Relaxed structures: amorphous SiO2/HfO2 with an oxide layer of 75% Te and 25% B

Each slab has the added oxide between SiO2 below and HfO2 above. Learned potentials melted, quenched and relaxed it. DFT then relaxed only its middle, for up to 12 steps.

A slab (B2Hf24O111Si24Te6), relaxed in r2SCAN:
167
Lattice="10.5 0 0 0 10.5 0 0 0 30" pbc="T T F"
O 0.493 5.216 5.237
O 2.573 7.153 5.425
O 10.473 7.84 5.68
O 10.097 2.412 5.84
Si 1.056 6.641 5.862
O 5.292 7.533 5.944
O 3.752 9.564 5.977
O 7.954 8.522 6.09
Si 0.107 3.94 6.229
O 7.368 5.939 6.304
Si 3.743 7.962 6.277
O 5.491 1.182 6.443
Si 6.806 7.455 6.56
Si 9.496 8.738 6.632
O 10.063 10.273 6.567
O 2.925 1.389 6.716
Si 4.159 0.345 6.869
Si 9.605 1.288 6.949
O 1.523 3.655 6.933
O 8.011 1.134 6.977
O 6.892 3.44 7.097
O 9.396 4.462 7.167
Si 7.82 4.749 7.33
Si 6.64 1.864 7.374
O 1.114 6.364 7.454
Si 2.595 2.684 7.606
O 3.295 7.754 7.841
O 3.906 3.559 7.925
O 6.683 7.696 8.172
O 9.544 8.254 8.193
O 10.08 1.79 8.443
O 5.128 5.672 8.393
O 4.412 10.347 8.405
Si 2.109 6.927 8.586
O 7.615 5.301 8.848
O 6.284 1.548 8.94
O 2.072 2.208 9.043
Si 4.027 4.717 9.046
Si 6.416 6.373 9.056
O 2.724 5.636 9.348
O 1.2 7.799 9.598
Si 5.249 0.496 9.653
Si 0.643 1.922 9.668
Si 10.076 8.008 9.697
O 4.486 3.982 10.385
O 0.927 0.601 10.544
O 9.396 6.751 10.456
O 6.145 9.903 10.485
O 0.357 3.204 10.61
O 6.161 6.755 10.595
O 9.765 9.253 10.717
O 4.188 1.065 10.764
Si 0.406 10.006 11.604
O 7.436 1.548 11.887
Si 4.064 4.13 11.931
Si 0.914 3.913 11.956
O 2.46 4.487 11.968
Si 9.342 6.317 12.037
Si 6.276 6.312 12.142
O 1.536 8.922 12.108
Te 6.91 10.381 12.22
O 10.391 5.106 12.263
Si 4.043 1.21 12.389
O 7.816 5.871 12.403
O 5.107 5.238 12.488
O 4.321 2.771 12.745
O 0.007 0.328 12.949
O 2.581 0.885 13.03
O 9.904 7.487 13.009
O 5.163 0.232 13.06
O 5.928 7.573 13.113
O 0.833 2.864 13.164
Te 1.456 7.541 13.417
Si 1.116 1.344 13.612
O 3.39 8.041 13.768
Si 4.817 7.61 14.311
O 4.76 6.088 14.976
O 1.026 8.522 14.957
O 0.901 1.382 15.206
O 5.385 8.554 15.494
O 7.33 5.087 16.005
O 2.963 2.088 16.096
B 1.564 2.068 16.205
Te 5.534 5.311 16.521
B 5.942 8.408 16.74
Te 0.195 8.295 16.767
Te 4.161 1.111 17.235
O 0.954 2.717 17.205
Te 8.984 4.52 17.208
O 1.104 6.704 17.189
O 6.045 7.045 17.277
O 1.29 9.702 17.302
O 5.264 2.624 17.364
O 6.366 9.453 17.422
O 8.066 3.013 17.653
O 2.822 1.198 18.716
O 8.256 5.46 18.67
O 0.005 4.52 18.938
O 2.625 4.648 18.998
O 0.023 8.213 19.037
O 5.277 0.902 19.105
Hf 6.574 2.637 19.114
O 5.642 4.707 19.1
O 7.779 0.988 19.174
Hf 1.361 2.913 19.233
O 2.542 8.097 19.189
O 7.865 8.131 19.2
O 0.233 1.113 19.317
Hf 1.483 6.363 19.294
O 5.323 8.111 19.418
Hf 1.365 9.851 19.387
Hf 6.682 9.774 19.495
Hf 6.635 6.53 19.559
O 8.11 3.072 20.504
Hf 9.221 1.181 20.632
Hf 4.051 4.599 20.567
Hf 4.015 1.135 20.707
O 2.862 2.83 20.728
Hf 9.287 4.694 20.65
Hf 3.893 8.118 20.731
Hf 9.258 8.146 20.671
O 2.851 9.984 20.801
O 2.895 6.292 20.853
O 5.422 2.809 20.961
O 8.087 6.344 21.012
O 0.195 6.363 20.963
O 8.176 9.877 20.978
O 0.136 2.986 21.061
O 0.181 9.772 21.101
O 5.372 6.291 21.157
O 5.402 9.936 21.166
O 4.269 1.123 22.768
O 9.519 1.12 22.764
O 4.269 4.627 22.77
O 9.52 4.621 22.76
O 4.268 8.123 22.77
O 9.518 8.12 22.761
O 1.548 1.119 22.967
O 6.798 1.119 22.954
O 1.55 4.618 22.964
O 6.799 4.619 22.955
O 1.549 8.121 22.965
O 6.795 8.117 22.962
Hf 0.436 2.869 23.249
Hf 5.684 2.869 23.245
Hf 0.436 6.369 23.245
Hf 0.435 9.868 23.248
Hf 5.683 9.869 23.247
Hf 5.681 6.367 23.253
Hf 8.269 1.117 24.346
Hf 8.272 4.617 24.345
Hf 8.272 8.116 24.346
Hf 3.023 1.119 24.355
Hf 3.021 4.619 24.356
Hf 3.021 8.119 24.357
O 4.319 2.872 24.722
O 9.567 2.872 24.72
O 4.318 6.37 24.732
O 9.567 6.366 24.717
O 4.32 9.872 24.726
O 9.568 9.865 24.72
O 1.876 2.869 24.781
O 7.125 2.867 24.769
O 1.875 6.37 24.776
O 7.126 6.365 24.774
O 1.877 9.87 24.78
O 7.127 9.87 24.769

A slab (B2Hf24O111Si24Te6), relaxed in r2SCAN:
167
Lattice="10.5 0 0 0 10.5 0 0 0 30" pbc="T T F"
O 1.396 0.926 5.406
O 4.021 1.155 5.448
O 2.792 8.955 5.453
O 6.609 2.054 5.601
O 0.823 3.657 5.711
Si 2.76 0.124 5.866
O 9.337 1.757 5.853
O 4.261 6.503 5.903
O 4.731 3.863 5.976
Si 0.438 2.083 6.096
Si 5.057 2.26 6.134
O 1.676 6.366 6.3
Si 2.963 7.455 6.284
O 9.622 5.495 6.512
Si 7.914 2.068 6.606
Si 0.707 5.04 6.65
Si 5.08 5.308 6.701
O 6.716 5.609 6.714
O 8.079 3.522 7.311
Si 8.201 5.135 7.283
O 2.84 0.066 7.485
O 0.707 1.94 7.678
O 5.08 1.998 7.747
O 7.493 1.018 7.797
O 3.342 8.028 7.761
O 5.368 9.921 8.06
O 1.086 4.467 8.162
O 4.499 5.243 8.23
Si 3.788 9.513 8.254
Si 6.01 0.874 8.476
O 8.447 5.785 8.74
Si 0.792 3.009 8.881
O 8.857 8.276 9.495
O 9.857 3.118 9.602
Si 4.197 5.536 9.827
O 0.65 9.46 9.842
O 3.375 9.516 9.818
O 1.867 2.428 9.922
Si 9.04 6.707 9.903
O 9.157 0.543 9.962
O 2.64 5.956 10.009
O 6.064 0.946 10.066
O 0.111 6.471 10.238
Si 9.585 9.516 10.273
O 4.391 4.112 10.576
Si 9.346 2.004 10.659
O 5.045 6.695 10.657
Si 2.025 9.454 10.699
Si 1.528 6.549 10.996
O 7.89 2.499 11.101
O 8.232 6.254 11.228
Si 1.663 1.835 11.434
Si 6.631 1.534 11.472
O 1.92 8.039 11.498
O 2.043 0.278 11.609
O 6.609 8.646 11.643
O 0.062 1.966 11.778
O 9.22 9.258 11.839
Si 4.196 3.365 12.001
Si 5.534 7.5 12.012
O 5.366 2.274 12.125
O 2.738 2.686 12.271
O 1.457 5.628 12.376
O 7.284 0.451 12.464
Si 7.721 5.743 12.646
Si 7.742 9.397 12.588
O 4.32 8.09 12.937
O 7.431 4.156 12.956
O 6.365 6.503 13.01
O 4.3 4.478 13.152
B 8.574 4.153 13.75
O 9.02 5.539 13.702
O 4.95 10.49 13.924
O 7.934 8.801 14.043
O 2.213 9.555 14.129
Te 1.2 6.038 14.215
O 9.011 3.137 14.446
Si 3.991 4.57 14.733
Te 4.053 8.966 14.678
O 5.976 1.949 14.822
O 0.817 4.367 14.782
O 3.017 5.93 14.834
B 5.03 0.93 14.95
Te 0.611 9.695 15.262
O 0.539 1.065 15.356
O 3.435 3.273 15.43
O 5.467 4.884 15.435
Hf 10.443 2.884 15.909
O 5.872 8.718 15.896
O 4.221 0.724 15.992
Te 6.518 3.356 15.982
Te 7.619 8.082 16.063
O 8.762 9.503 16.589
O 1.573 9.404 16.782
Hf 3.277 2.152 17.232
O 1.468 3.154 17.204
O 9.078 3.405 17.183
O 5.356 2.957 17.397
O 7.389 7.937 18.111
O 3.178 0.513 18.403
O 7.106 0.343 18.588
O 10.303 0.45 18.553
O 10.497 5.66 18.572
O 6.992 5.144 18.684
O 3.43 5.765 18.676
O 10.429 8.386 18.695
O 3.323 8.572 18.827
Hf 8.693 9.539 18.782
Te 4.901 9.711 18.829
O 3.339 3.241 18.912
Hf 1.726 4.516 18.896
Hf 8.953 4.286 19.003
Hf 1.532 9.645 18.978
Hf 5.079 4.341 19.135
O 0.341 3.333 19.706
O 8.464 2.659 19.983
Hf 7.016 6.841 20.049
O 5.359 8.068 20.001
O 5.695 2.946 20.229
Hf 3.415 7.039 20.247
Hf 10.414 7.022 20.207
Hf 6.887 1.417 20.259
Hf 10.296 1.503 20.266
O 8.57 8.083 20.349
O 5.169 0.132 20.497
O 1.639 8.091 20.475
O 1.4 0.294 20.631
O 8.729 5.564 20.627
O 8.679 0.203 20.684
O 1.715 5.562 20.65
O 5.167 5.659 20.668
O 3.408 1.449 22.339
O 6.897 1.45 22.34
O 10.398 1.449 22.337
O 3.406 6.698 22.338
O 6.9 6.7 22.338
O 10.402 6.701 22.337
O 3.404 4.168 22.528
O 6.906 4.17 22.53
O 10.402 4.17 22.526
O 3.402 9.42 22.537
O 6.896 9.419 22.539
O 10.398 9.421 22.54
Hf 1.65 0.032 22.821
Hf 5.15 0.036 22.826
Hf 8.646 0.033 22.823
Hf 1.654 5.284 22.815
Hf 5.154 5.286 22.815
Hf 8.654 5.284 22.816
Hf 3.402 2.697 23.922
Hf 6.902 2.698 23.924
Hf 10.4 2.697 23.92
Hf 3.4 7.944 23.926
Hf 6.897 7.944 23.927
Hf 10.399 7.943 23.926
O 1.65 1.398 24.293
O 5.151 1.401 24.303
O 8.647 1.398 24.296
O 1.651 3.84 24.34
O 5.153 3.844 24.341
O 8.655 3.842 24.346
O 1.65 6.644 24.293
O 5.151 6.647 24.297
O 8.65 6.646 24.295
O 1.65 9.087 24.349
O 5.147 9.091 24.355
O 8.646 9.088 24.351

A slab (B2Hf24O111Si24Te6), relaxed in r2SCAN:
167
Lattice="10.5 0 0 0 10.5 0 0 0 30" pbc="T T F"
O 1.267 0.123 5.393
O 0.49 7.967 5.498
O 6.557 0.323 5.588
O 2.345 2.781 5.565
O 9.202 10.196 5.634
O 3.813 0.568 5.705
O 9.549 5.747 5.886
Si 2.338 1.19 6.023
O 5.148 8.707 5.994
Si 0.176 9.542 5.965
O 1.743 5.409 6.05
O 7.135 4.186 6.211
O 4.388 4.452 6.278
Si 0.481 6.482 6.283
O 7.004 6.656 6.307
Si 5.132 10.328 6.25
Si 2.765 4.144 6.42
Si 7.849 10.387 6.518
Si 8.097 5.47 6.587
Si 6.256 7.944 6.925
Si 5.749 4.013 7.102
O 7.51 8.94 7.189
O 1.971 1.234 7.606
O 0.181 9.492 7.579
O 5.652 2.505 7.656
O 7.8 0.941 7.78
O 5.297 0.058 7.876
O 0.517 6.892 7.857
O 2.685 3.723 7.99
O 8.501 5.274 8.162
O 5.387 7.601 8.256
Si 6.307 1.23 8.427
O 5.978 4.854 8.492
Si 0.326 8.301 8.648
Si 2.272 2.344 8.736
Si 7.325 5.227 9.293
O 9.382 8.21 9.363
O 0.996 2.755 9.644
Si 5.327 8.375 9.692
O 3.767 8.743 9.731
O 3.325 1.646 9.761
O 1.293 8.683 9.841
O 6.58 9.461 9.784
O 7.337 6.715 9.936
O 6.344 1.586 10.01
Si 8.697 7.391 10.535
O 7.537 4.262 10.558
Si 2.569 8.731 10.803
O 2.018 4.825 11.043
Si 1.244 3.381 11.116
O 9.681 6.246 11.086
Si 3.144 1.212 11.329
O 5.549 8.094 11.364
Si 6.806 9.162 11.4
Si 6.159 1.474 11.623
O 2.632 10.175 11.572
O 8.202 8.404 11.711
O 10.317 3.683 11.787
O 2.469 7.431 11.785
O 4.587 1.416 12.008
O 2.081 2.265 11.961
O 6.782 0.067 12.184
Si 7.163 4.27 12.152
Si 9.898 5.171 12.286
Si 2.164 5.9 12.279
O 6.871 2.689 12.419
O 5.896 5.219 12.475
O 8.454 4.885 12.969
O 0.705 5.786 13.074
O 3.349 5.336 13.19
Si 4.876 5.437 13.754
O 4.952 6.852 14.525
O 5.253 4.151 14.699
O 0.948 1.092 14.861
O 9.861 9.198 15.125
Te 9.717 0.563 15.211
Te 2.972 0.208 15.363
O 4.499 9.588 15.501
O 7.294 5.559 15.655
Te 7.239 7.412 15.668
O 2.063 9.158 16.016
O 2.919 5.94 16.135
Hf 3.951 7.739 16.183
O 4.975 2.477 16.636
Te 5.775 4.306 16.578
Te 1.365 5.15 16.786
O 0.587 6.865 16.852
O 5.827 7.554 16.903
O 9.955 0.344 17.086
O 3.081 1.003 17.145
O 8.479 7.701 17.066
Hf 0.076 8.724 17.097
O 7.377 3.554 17.23
B 3.81 2.373 17.401
O 2.904 3.51 17.396
O 3.508 7.819 18.146
O 1.345 5.158 18.74
O 1.383 9.423 18.739
O 9.332 2.309 18.844
Te 8.322 0.641 18.852
O 4.074 2.174 18.909
O 9.576 8.743 18.885
O 9.231 5.579 18.961
O 6.689 5.621 19.07
O 6.882 9.017 19.143
Hf 2.575 0.42 19.238
Hf 7.993 3.963 19.225
O 3.865 5.643 19.193
B 3.789 7.041 19.19
O 6.908 1.962 19.259
O 1.52 2.117 19.272
Hf 8.051 7.328 19.262
Hf 2.806 3.817 19.463
O 4.246 0.101 20.313
O 9.399 0.372 20.449
O 4.303 7.513 20.381
Hf 0.091 5.638 20.534
Hf 0.288 8.93 20.536
Hf 5.424 1.969 20.59
Hf 0.053 2.193 20.618
Hf 5.423 5.538 20.625
Hf 5.641 9.109 20.631
O 9.451 3.872 20.803
O 9.395 7.307 20.838
O 4.285 3.752 20.858
O 1.469 0.235 21.03
O 6.759 3.847 20.973
O 1.419 7.289 20.968
O 1.473 3.914 21.061
O 6.739 7.263 21.076
O 6.641 0.339 21.172
O 0.321 2.061 22.713
O 5.567 2.067 22.719
O 0.312 5.565 22.717
O 5.564 5.561 22.704
O 0.314 9.055 22.719
O 5.567 9.056 22.712
O 2.845 2.059 22.912
O 8.094 2.063 22.907
O 2.838 5.56 22.905
O 8.092 5.563 22.916
O 2.842 9.059 22.907
O 8.093 9.064 22.92
Hf 1.73 0.309 23.198
Hf 6.981 0.313 23.203
Hf 1.728 3.81 23.196
Hf 6.978 3.813 23.197
Hf 1.724 7.31 23.201
Hf 6.98 7.312 23.197
Hf 4.313 2.06 24.302
Hf 9.564 2.063 24.296
Hf 4.315 5.56 24.289
Hf 9.563 5.562 24.304
Hf 4.313 9.057 24.294
Hf 9.565 9.061 24.306
O 0.358 0.312 24.669
O 3.167 0.308 24.725
O 5.606 0.309 24.67
O 8.418 0.319 24.731
O 0.357 3.813 24.669
O 3.166 3.811 24.722
O 5.607 3.817 24.669
O 8.416 3.81 24.726
O 0.357 7.312 24.679
O 3.166 7.31 24.721
O 5.606 7.307 24.665
O 8.415 7.313 24.731

A slab (B2Hf24O111Si24Te6), relaxed in r2SCAN:
167
Lattice="10.5 0 0 0 10.5 0 0 0 30" pbc="T T F"
O 7.506 3.908 5.257
O 5.923 6.235 5.447
O 10.264 2.8 5.535
Si 8.931 3.667 6.043
Si 6.281 4.722 6.018
O 4.933 3.802 6.09
O 3.517 6.931 6.076
O 5.306 8.948 6.089
O 1.143 0.468 6.165
O 2.437 2.69 6.171
Si 5.055 7.336 6.313
O 4.754 1.205 6.383
O 9.44 5.187 6.353
Si 0.943 2.064 6.45
O 1.452 8.335 6.571
Si 3.985 2.627 6.72
O 1.377 5.684 6.896
Si 4.836 10.209 7.047
Si 2.263 7.018 7.079
Si 1.723 9.815 7.15
O 8.547 2.899 7.426
O 6.855 5.044 7.508
O 3.308 9.922 7.475
Si 10.419 5.594 7.575
O 5.298 7.05 7.9
O 0.447 2.175 8.02
O 3.798 2.827 8.324
O 10.167 6.987 8.351
O 5.816 10.239 8.353
Si 6.586 6.3 8.492
Si 9.658 3 8.605
O 7.691 7.498 8.557
O 1.031 9.946 8.571
O 2.628 7.058 8.66
O 10.247 4.505 8.757
O 6.164 2.261 9.293
Si 9.082 7.493 9.405
Si 5.968 0.649 9.653
Si 4.568 2.504 9.692
O 9.62 8.901 9.924
O 8.892 2.639 9.988
O 6.238 5.977 10.066
Si 0.647 9.504 10.088
Si 2.831 7.267 10.22
O 4.459 0.955 10.271
O 7.113 0.021 10.574
O 8.992 6.404 10.605
O 1.677 8.311 10.63
O 4.1 3.589 10.736
O 4.33 7.71 10.718
O 2.604 5.787 10.84
O 0.627 0.025 11.315
Si 5.519 6.755 11.334
Si 8.209 2.748 11.467
Si 3.551 4.778 11.648
O 6.607 2.671 11.964
Si 9.319 5.66 11.988
Si 7.784 0.068 12.055
O 8.634 4.18 12.08
O 8.755 1.38 12.182
O 4.817 5.59 12.223
O 0.387 5.373 12.256
O 6.477 7.574 12.345
O 8.483 9.167 12.389
O 2.708 4.089 12.84
O 6.563 0.329 13.113
O 4.314 1.749 13.199
Si 5.949 1.834 13.223
O 8.768 6.613 13.178
Te 0.801 9.3 13.196
Si 7.803 7.929 13.252
O 2.279 0.062 13.407
Te 0.993 4.034 13.576
O 1.983 7.99 14.238
O 10.285 10.044 14.545
Te 3.195 1.152 14.642
O 6.235 2.439 14.696
O 2.018 2.543 14.818
O 1.2 5.408 14.802
O 7.768 8.468 14.753
O 3.68 6.219 15.19
Si 2.142 6.736 15.229
O 6.367 5.031 15.318
Te 7.849 3.191 15.446
O 8.525 1.421 15.631
Hf 8.62 9.922 15.948
Te 5.098 5.752 16.451
O 1.479 7.063 16.673
O 4.224 4.228 17.099
O 6.953 9.88 17.067
O 7.52 3.376 17.226
Te 10.129 6.463 17.174
O 9.884 9.098 17.215
O 0.225 4.699 17.411
O 4.659 9.084 17.443
B 5.802 9.797 17.742
O 8.511 5.789 18.695
O 2.16 0.113 18.833
O 9.66 0.631 18.942
O 2.327 2.787 18.893
O 0.104 7.133 18.871
O 5.732 2.705 18.986
O 5.792 5.261 19.02
Hf 0.303 9.52 19.022
O 5.614 10.431 19.004
O 2.467 5.344 19.072
Hf 4.078 3.9 19.174
Hf 7.468 3.902 19.177
Hf 0.813 4.047 19.248
Hf 3.707 9.359 19.243
O 9.403 3.351 19.389
O 1.94 8.386 19.911
O 4.281 7.614 20.103
O 9.291 8.677 20.239
Hf 9.179 6.576 20.388
Hf 5.746 1.349 20.481
Hf 2.257 1.391 20.521
Hf 2.431 6.601 20.55
Hf 9.451 1.638 20.58
Hf 5.802 6.438 20.598
O 7.228 7.892 20.555
B 8.001 9.03 20.567
O 7.5 2.377 20.691
O 4.029 2.471 20.757
O 0.731 2.679 20.879
O 0.502 5.508 20.881
O 0.584 0.084 21.031
O 4.1 5.225 21.036
O 7.586 5.246 21.003
O 7.621 10.266 20.984
O 3.971 10.44 20.977
O 2.302 1.174 22.684
O 5.803 1.178 22.684
O 9.303 1.173 22.685
O 2.301 6.422 22.668
O 5.798 6.426 22.667
O 9.305 6.422 22.671
O 2.302 3.892 22.868
O 5.804 3.897 22.87
O 9.306 3.892 22.866
O 2.301 9.147 22.875
O 9.301 9.147 22.875
O 5.803 9.151 22.878
Hf 0.554 5.009 23.149
Hf 4.052 5.008 23.149
Hf 7.555 5.009 23.147
Hf 0.552 10.261 23.166
Hf 4.052 10.261 23.166
Hf 7.553 10.262 23.168
Hf 2.303 2.424 24.266
Hf 5.804 2.426 24.265
Hf 9.305 2.426 24.265
Hf 2.301 7.668 24.257
Hf 5.801 7.669 24.257
Hf 9.302 7.67 24.258
O 0.555 1.127 24.642
O 4.053 1.127 24.641
O 7.553 1.129 24.643
O 0.555 6.373 24.626
O 4.051 6.372 24.625
O 7.55 6.374 24.621
O 0.552 3.571 24.684
O 4.051 3.57 24.682
O 7.556 3.571 24.68
O 0.55 8.814 24.688
O 4.05 8.813 24.686
O 7.553 8.815 24.69

A slab (B2Hf24O111Si24Te6), relaxed in r2SCAN:
167
Lattice="10.5 0 0 0 10.5 0 0 0 30" pbc="T T F"
O 0.204 5.249 5.368
O 2.096 7.242 5.502
O 9.776 2.42 5.623
O 10 7.893 5.724
O 7.37 8.236 5.707
O 7.091 1.838 5.769
O 4.869 7.239 5.838
O 8.949 10.359 5.832
Si 0.604 6.722 5.989
Si 10.411 3.842 6.205
Si 8.625 1.405 6.255
Si 3.409 7.758 6.346
Si 8.78 8.806 6.305
O 4.255 3.054 6.373
O 3.461 9.398 6.371
Si 6.324 7.329 6.559
Si 5.748 2.313 6.656
O 7.015 5.874 6.748
O 1.421 3.504 6.788
O 9.135 4.276 7.118
O 5.224 0.851 7.177
Si 2.862 2.906 7.295
Si 3.783 0.12 7.402
O 2.651 1.291 7.364
O 6.499 3.457 7.528
Si 7.624 4.631 7.572
O 0.657 6.54 7.606
O 3.221 7.095 7.824
O 8.755 1.414 7.898
O 6.136 8.044 8.023
O 8.639 8.682 7.954
Si 1.826 6.92 8.648
O 3.176 3.6 8.753
Si 7.291 8.768 8.913
O 3.758 9.966 8.863
O 7.843 4.937 9.136
O 7.026 10.352 9.161
Si 8.076 1.079 9.311
O 1.643 8.376 9.408
O 1.858 5.689 9.701
O 7.145 2.34 9.829
Si 2.372 4.185 10.026
Si 2.628 9.571 9.956
O 7.542 7.603 10.068
O 9.217 0.766 10.408
O 1.21 3.062 10.352
Si 7.668 5.974 10.416
O 1.814 0.388 10.469
O 3.498 8.993 11.168
Si 1.523 1.77 11.305
O 3.36 4.232 11.284
O 6.435 5.331 11.271
O 8.999 5.82 11.409
Te 6.762 2.589 11.672
Si 9.022 1.111 12.014
O 7.257 0.805 12.06
O 8.593 2.78 12.212
O 0.226 1.469 12.287
O 2.681 2.135 12.344
O 5.352 7.551 12.355
Si 4.22 8.7 12.544
Si 3.236 3.712 12.862
Si 9.252 6.121 12.976
O 4.979 10.001 13.14
O 9.222 10.396 13.145
O 8.615 7.598 13.246
O 3.943 5.345 13.284
Te 5.691 5.924 13.272
O 0.297 6.077 13.481
O 3.122 8.262 13.629
O 4.527 3.008 13.662
O 1.934 4.09 13.81
Te 0.479 10.306 13.843
O 8.471 5.064 13.99
B 4.534 1.991 14.56
Si 1.186 5.277 14.586
O 7.181 9.578 14.583
Si 5.714 10.252 14.56
O 5.785 1.363 14.742
O 10.224 8.812 15.009
O 5.299 6.854 15.109
Te 8.335 8.188 15.141
O 3.448 1.513 15.23
O 0.231 0.848 15.355
O 2.138 6.306 15.506
Hf 3.442 7.875 15.506
O 6.32 4.36 15.607
Te 8.205 4.173 15.688
O 4.757 9.661 15.772
O 0.354 4.724 15.89
O 2.144 9.344 16.222
O 8.087 5.656 16.823
O 8.637 9.232 16.786
Hf 3.417 0.391 16.876
Hf 5.914 5.903 16.996
Hf 0.201 10.016 17.038
O 3.821 4.881 17.336
O 4.419 7.393 17.311
Hf 1.56 5.359 17.48
O 4.322 2.042 17.742
O 1.694 0.594 18.084
O 7.749 2.372 18.129
O 9.37 0.543 18.324
B 8.11 1.091 18.336
O 6.921 7.408 18.391
O 0.006 8.61 18.444
O 1.988 3.669 18.549
O 6.016 4.501 18.526
O 2.197 7.111 18.528
O 7.129 0.131 18.723
Te 4.063 3.605 18.73
Si 3.651 7.833 18.681
O 3.68 9.467 18.663
O 0.174 5.586 18.804
Hf 8.416 8.842 18.794
Hf 7.509 3.6 19.779
O 4.465 7.17 19.9
Hf 2.262 0.23 20.014
O 9.393 3.514 19.992
Hf 0.538 7.255 20.106
O 4.085 0.93 20.236
O 9.063 7.603 20.2
Hf 0.757 3.803 20.294
Hf 6.36 7.086 20.346
Hf 5.888 0.329 20.39
O 1.729 8.923 20.735
O 6.855 9.016 20.727
O 1.619 1.991 20.757
O 6.899 1.975 20.773
O 7.144 5.351 20.812
O 1.57 5.54 20.876
O 0.464 0.2 22.47
O 5.712 0.199 22.471
O 0.463 3.698 22.468
O 5.712 3.699 22.473
O 0.462 7.205 22.47
O 5.713 7.198 22.469
O 2.991 0.203 22.665
O 8.241 0.197 22.67
O 2.991 3.702 22.667
O 8.239 3.696 22.667
O 2.99 7.204 22.662
O 8.24 7.2 22.668
Hf 7.125 1.946 22.956
Hf 1.877 1.952 22.953
Hf 7.126 5.448 22.955
Hf 1.877 5.454 22.95
Hf 7.126 8.949 22.956
Hf 1.874 8.954 22.951
Hf 4.46 0.2 24.056
Hf 9.714 0.198 24.058
Hf 4.462 3.701 24.058
Hf 9.713 3.697 24.054
Hf 4.46 7.202 24.053
Hf 9.713 7.201 24.056
O 5.757 1.949 24.43
O 0.508 1.952 24.426
O 0.509 5.453 24.423
O 5.759 5.453 24.429
O 5.751 8.949 24.424
O 0.504 8.954 24.426
O 8.566 1.949 24.483
O 3.315 1.953 24.482
O 8.568 5.448 24.478
O 3.316 5.454 24.477
O 8.562 8.949 24.489
O 3.31 8.953 24.481
